Relaxed surfaces of ICuCd26Se26 (F-43m)

Miller indices refer to the conventional cell with roughly a = 18.2 Å. A slab's termination, or an adsorbate's site, needn't be the most stable one. Unless it was free, the lattice is the bulk crystal's, which may come from another functional.

A (110) slab (52 Cd, 2 Cu, 2 I and 52 Se atoms), relaxed in r2SCAN with the first 36 atoms held:
108
Lattice="13.0053 0 0 0 18.3922 0 0 0 25.388" pbc="T T F"
I 0 0 11.695
Cd 6.503 1.524 11.695
Cd 2.454 1.735 11.695
Cd 10.552 1.735 11.695
Se 0 6.124 11.695
Se 4.335 6.131 11.695
Se 8.67 6.131 11.695
Cd 2.159 7.67 11.695
Cd 6.503 7.672 11.695
Cd 10.846 7.67 11.695
Se 0 12.268 11.695
Se 4.505 12.382 11.695
Se 8.5 12.382 11.695
Cd 2.235 13.712 11.695
Cd 10.771 13.712 11.695
Cu 6.503 13.794 11.695
Se 4.362 18.352 11.695
Se 8.643 18.352 11.695
Se 6.503 15.206 13.693
Se 6.503 9.237 13.836
Cd 4.31 10.776 13.771
Cd 8.695 10.776 13.771
Se 2.21 15.308 13.848
Se 10.795 15.308 13.848
Se 2.152 3.085 13.905
Se 6.503 3.065 13.863
Se 10.853 3.085 13.905
Cd 4.329 4.598 13.869
Cd 8.676 4.598 13.869
Cd 0 4.68 13.93
Se 2.172 9.196 13.867
Se 10.833 9.196 13.867
Cd 0 10.723 13.854
Cd 4.427 16.812 13.888
Cd 8.578 16.812 13.888
Cd 0 16.657 14.149
Se 0 18.342 7.109
Se 0 6.071 7.2
Se 4.335 6.068 7.171
Se 8.67 6.068 7.171
Se 4.39 12.142 7.213
Se 8.616 12.142 7.213
Se 0 12.156 7.196
Se 4.355 18.259 7.191
Se 8.651 18.259 7.191
Cd 2.2 1.09 7.876
Cd 6.503 1.126 7.887
Cd 10.806 1.09 7.876
Cd 2.175 7.301 7.885
Cd 6.503 7.303 7.86
Cd 10.831 7.301 7.885
Cd 2.207 13.322 7.87
Cd 10.798 13.322 7.87
Cd 6.503 13.423 8.017
Cd 0 16.632 9.058
Cd 0 4.693 9.436
Cd 4.355 4.705 9.414
Cd 8.65 4.705 9.414
Cd 0 10.781 9.445
Cd 4.415 16.857 9.424
Cd 8.59 16.857 9.424
Se 2.178 3.131 9.496
Se 10.828 3.131 9.496
Cd 4.362 10.853 9.518
Cd 8.644 10.853 9.518
Se 2.207 15.329 9.55
Se 10.798 15.329 9.55
Se 6.503 3.117 9.558
Se 6.503 9.247 9.574
Se 2.19 9.27 9.582
Se 10.815 9.27 9.582
Se 6.503 15.295 9.79
Cd 6.503 7.517 15.818
Se 4.362 12.373 15.926
Se 8.643 12.373 15.926
Se 4.308 0.067 15.973
Se 8.698 0.067 15.973
Se 4.306 6.135 16.043
Se 8.699 6.135 16.043
Se 0 12.281 16.029
Se 0 0.021 16.072
Cd 6.503 1.59 16.134
Cd 2.08 7.615 16.065
Cd 10.926 7.615 16.065
Cd 2.158 13.88 16.116
Cd 10.847 13.88 16.116
Cd 6.503 14.028 16.059
Cd 2.13 1.649 16.215
Cd 10.875 1.649 16.215
Se 0 6.018 16.176
Cd 3.961 10.48 17.543
Cd 9.044 10.48 17.543
Cu 0 4.079 17.589
Cd 4.258 4.095 17.748
Cd 8.747 4.095 17.748
Cd 0 10.268 17.677
Cd 4.325 16.506 17.68
Cd 8.681 16.506 17.68
Cd 0 16.444 17.782
I 6.503 9.218 18.335
Se 6.503 2.959 18.369
Se 1.99 3.09 18.35
Se 11.016 3.09 18.35
Se 2.133 8.99 18.389
Se 10.872 8.99 18.389
Se 2.19 15.21 18.386
Se 10.815 15.21 18.386
Se 6.503 15.272 18.363

A (110) slab (52 Cd, 2 Cu, 2 I and 52 Se atoms), relaxed in r2SCAN:
108
Lattice="13.0053 0 0 0 18.3922 0 0 0 25.7898" pbc="T T F"
Se 2.173 3.133 7.26
Se 6.503 3.069 7.27
Se 10.832 3.133 7.26
Se 6.503 9.222 7.29
Se 2.209 9.267 7.307
Se 10.797 9.267 7.307
Se 2.314 15.141 7.275
Se 10.692 15.141 7.275
Se 6.503 15.089 7.371
Cd 0 16.001 7.752
Cd 0 4.326 8.043
Cd 4.368 4.344 7.981
Cd 8.637 4.344 7.981
Cd 0 10.404 8.024
Cd 4.375 10.498 8.078
Cd 8.63 10.498 8.078
Cd 4.451 16.407 8.092
Cd 8.554 16.407 8.092
Cd 6.503 1.626 9.476
Cd 2.4 1.807 9.483
Cd 10.606 1.807 9.483
Cd 2.178 7.822 9.488
Cd 6.503 7.824 9.49
Cd 10.827 7.822 9.488
Cd 2.283 13.747 9.53
Cd 10.723 13.747 9.53
Cu 6.503 14.001 9.492
I 0 18.388 9.557
Se 4.354 0.063 9.709
Se 8.651 0.063 9.709
Se 0 6.291 9.735
Se 4.338 6.268 9.721
Se 8.667 6.268 9.721
Se 0 12.378 9.735
Se 4.559 12.467 9.753
Se 8.446 12.467 9.753
Se 6.503 15.328 11.593
Se 2.137 3.157 11.743
Se 6.503 3.154 11.711
Se 10.868 3.157 11.743
Se 2.219 15.37 11.729
Se 10.786 15.37 11.729
Se 2.173 9.299 11.751
Se 6.503 9.281 11.769
Se 10.832 9.299 11.751
Cd 4.333 10.86 11.842
Cd 8.672 10.86 11.842
Cd 4.317 4.679 11.884
Cd 8.688 4.679 11.884
Cd 0 10.828 11.913
Cd 4.413 16.912 11.937
Cd 8.593 16.912 11.937
Cd 0 4.779 11.954
Cd 0 16.691 12.137
Cd 6.503 7.495 13.653
Cd 6.503 13.975 13.835
Cd 6.503 1.632 13.876
Cd 2.17 1.664 13.948
Cd 10.836 1.664 13.948
Cd 2.09 7.716 13.853
Cd 10.915 7.716 13.853
Cd 2.186 13.875 13.906
Cd 10.82 13.875 13.906
Se 0 0.085 14.021
Se 4.33 0.102 14.039
Se 8.676 0.102 14.039
Se 4.366 12.353 14.047
Se 8.64 12.353 14.047
Se 4.283 6.174 14.061
Se 8.722 6.174 14.061
Se 0 12.35 14.078
Se 0 6.132 14.197
Se 1.943 3.271 16.036
Se 11.062 3.271 16.036
Se 6.503 3.182 16.055
Se 2.149 9.259 16.081
Se 10.857 9.259 16.081
Se 2.164 15.464 16.069
Se 6.503 15.487 16.055
Se 10.841 15.464 16.069
I 6.503 9.192 16.233
Cd 4.22 4.551 16.26
Cd 8.785 4.551 16.26
Cu 0 4.804 16.298
Cd 0 10.822 16.314
Cd 4.103 11.003 16.307
Cd 8.902 11.003 16.307
Cd 0 17.02 16.3
Cd 4.324 17.018 16.302
Cd 8.681 17.018 16.302
Cd 2.127 1.302 17.712
Cd 10.878 1.302 17.712
Cd 2.051 7.211 17.698
Cd 10.954 7.211 17.698
Cd 6.503 13.522 17.747
Cd 6.503 1.208 17.765
Cd 2.135 13.54 17.808
Cd 10.871 13.54 17.808
Cd 6.503 6.805 18.038
Se 0 5.893 18.419
Se 0 0.026 18.5
Se 4.294 0.071 18.483
Se 8.711 0.071 18.483
Se 4.189 5.944 18.515
Se 8.816 5.944 18.515
Se 0 12.265 18.52
Se 4.33 12.329 18.53
Se 8.676 12.329 18.53
